Relaxed crystal structures

ScRuH (Pmma), relaxed in r2SCAN:
{"group": "Pmma", "cell": {"a": 4.643, "b": 3.278, "c": 4.69}, "sites": [["Sc", "2e", 0.25, 0, 0.257], ["Ru", "2f", 0.25, 0.5, 0.7228], ["H", "2b", 0, 0.5, 0]]}

Y2ScRu2 (I4/mmm), relaxed in r2SCAN:
{"group": "I4/mmm", "cell": {"a": 3.342, "c": 19.095}, "sites": [["Sc", "2a", 0, 0, 0], ["Ru", "4e", 0, 0, 0.4167], ["Y", "4e", 0, 0, 0.1674]]}

Ca2Sc2Ru3H2 (I4/mmm), relaxed in r2SCAN:
{"group": "I4/mmm", "cell": {"a": 3.314, "c": 25.157}, "sites": [["Ru", "2a", 0, 0, 0], ["Sc", "4e", 0, 0, 0.4379], ["Ru", "4e", 0, 0, 0.1228], ["Ca", "4e", 0, 0, 0.3107], ["H", "4e", 0, 0, 0.1991]]}

Y2Sc2Ru3H2 (I4/mmm), relaxed in r2SCAN:
{"group": "I4/mmm", "cell": {"a": 3.316, "c": 26.533}, "sites": [["Ru", "2a", 0, 0, 0], ["Sc", "4e", 0, 0, 0.4422], ["Ru", "4e", 0, 0, 0.1194], ["Y", "4e", 0, 0, 0.318], ["H", "4e", 0, 0, 0.1858]]}

La2Sc2Ru3H2 (I4/mmm), relaxed in r2SCAN:
{"group": "I4/mmm", "cell": {"a": 3.406, "c": 27.482}, "sites": [["Ru", "2a", 0, 0, 0], ["Sc", "4e", 0, 0, 0.4448], ["Ru", "4e", 0, 0, 0.1127], ["La", "4e", 0, 0, 0.3219], ["H", "4e", 0, 0, 0.1772]]}

LiSc4Ru3 (P4/mmm), relaxed in r2SCAN:
{"group": "P4/mmm", "cell": {"a": 3.218, "c": 14.022}, "sites": [["Li", "1a", 0, 0, 0], ["Sc", "2h", 0.5, 0.5, 0.1672], ["Ru", "2g", 0, 0, 0.2675], ["Sc", "2h", 0.5, 0.5, 0.3879], ["Ru", "1b", 0, 0, 0.5]]}

SrSc5Ru4 (P4/nmm), relaxed in r2SCAN:
{"group": "P4/nmm", "origin": 1, "cell": {"a": 4.528, "c": 22.017}, "sites": [["Sr", "2c", 0, 0.5, 0.0689], ["Sc", "4f", 0, 0, 0.2154], ["Sc", "4f", 0, 0, 0.3564], ["Sc", "2b", 0, 0, 0.5], ["Ru", "2c", 0, 0.5, 0.2789], ["Ru", "2c", 0, 0.5, 0.7202], ["Ru", "2c", 0, 0.5, 0.4272], ["Ru", "2c", 0, 0.5, 0.5727]]}

BaSc5Ru4 (P4/nmm), relaxed in r2SCAN:
{"group": "P4/nmm", "origin": 1, "cell": {"a": 4.532, "c": 22.833}, "sites": [["Ba", "2c", 0, 0.5, 0.0774], ["Sc", "4f", 0, 0, 0.2258], ["Sc", "4f", 0, 0, 0.3616], ["Sc", "2b", 0, 0, 0.5], ["Ru", "2c", 0, 0.5, 0.2868], ["Ru", "2c", 0, 0.5, 0.7121], ["Ru", "2c", 0, 0.5, 0.4299], ["Ru", "2c", 0, 0.5, 0.57]]}

SrSc4TiRu4 (P4/nmm), relaxed in r2SCAN:
{"group": "P4/nmm", "origin": 1, "cell": {"a": 4.465, "c": 22.043}, "sites": [["Sr", "2c", 0, 0.5, 0.0692], ["Sc", "4f", 0, 0, 0.2159], ["Sc", "4f", 0, 0, 0.358], ["Ti", "2b", 0, 0, 0.5], ["Ru", "2c", 0, 0.5, 0.2814], ["Ru", "2c", 0, 0.5, 0.7177], ["Ru", "2c", 0, 0.5, 0.4334], ["Ru", "2c", 0, 0.5, 0.5665]]}

BaSc2Ti3Ru4 (P4/nmm), relaxed in r2SCAN:
{"group": "P4/nmm", "origin": 1, "cell": {"a": 4.364, "c": 23.051}, "sites": [["Ba", "2c", 0, 0.5, 0.0792], ["Sc", "4f", 0, 0, 0.2313], ["Ti", "4f", 0, 0, 0.3665], ["Ti", "2b", 0, 0, 0.5], ["Ru", "2c", 0, 0.5, 0.3012], ["Ru", "2c", 0, 0.5, 0.6982], ["Ru", "2c", 0, 0.5, 0.4338], ["Ru", "2c", 0, 0.5, 0.5658]]}

BaSc2Ti3Ru4 (P4/nmm), no spin, relaxed in r2SCAN:
{"group": "P4/nmm", "origin": 1, "cell": {"a": 4.364, "c": 22.94}, "sites": [["Ba", "2c", 0, 0.5, 0.0796], ["Sc", "4f", 0, 0, 0.23], ["Ti", "4f", 0, 0, 0.3659], ["Ti", "2b", 0, 0, 0.5], ["Ru", "2c", 0, 0.5, 0.3001], ["Ru", "2c", 0, 0.5, 0.699], ["Ru", "2c", 0, 0.5, 0.4335], ["Ru", "2c", 0, 0.5, 0.5661]]}
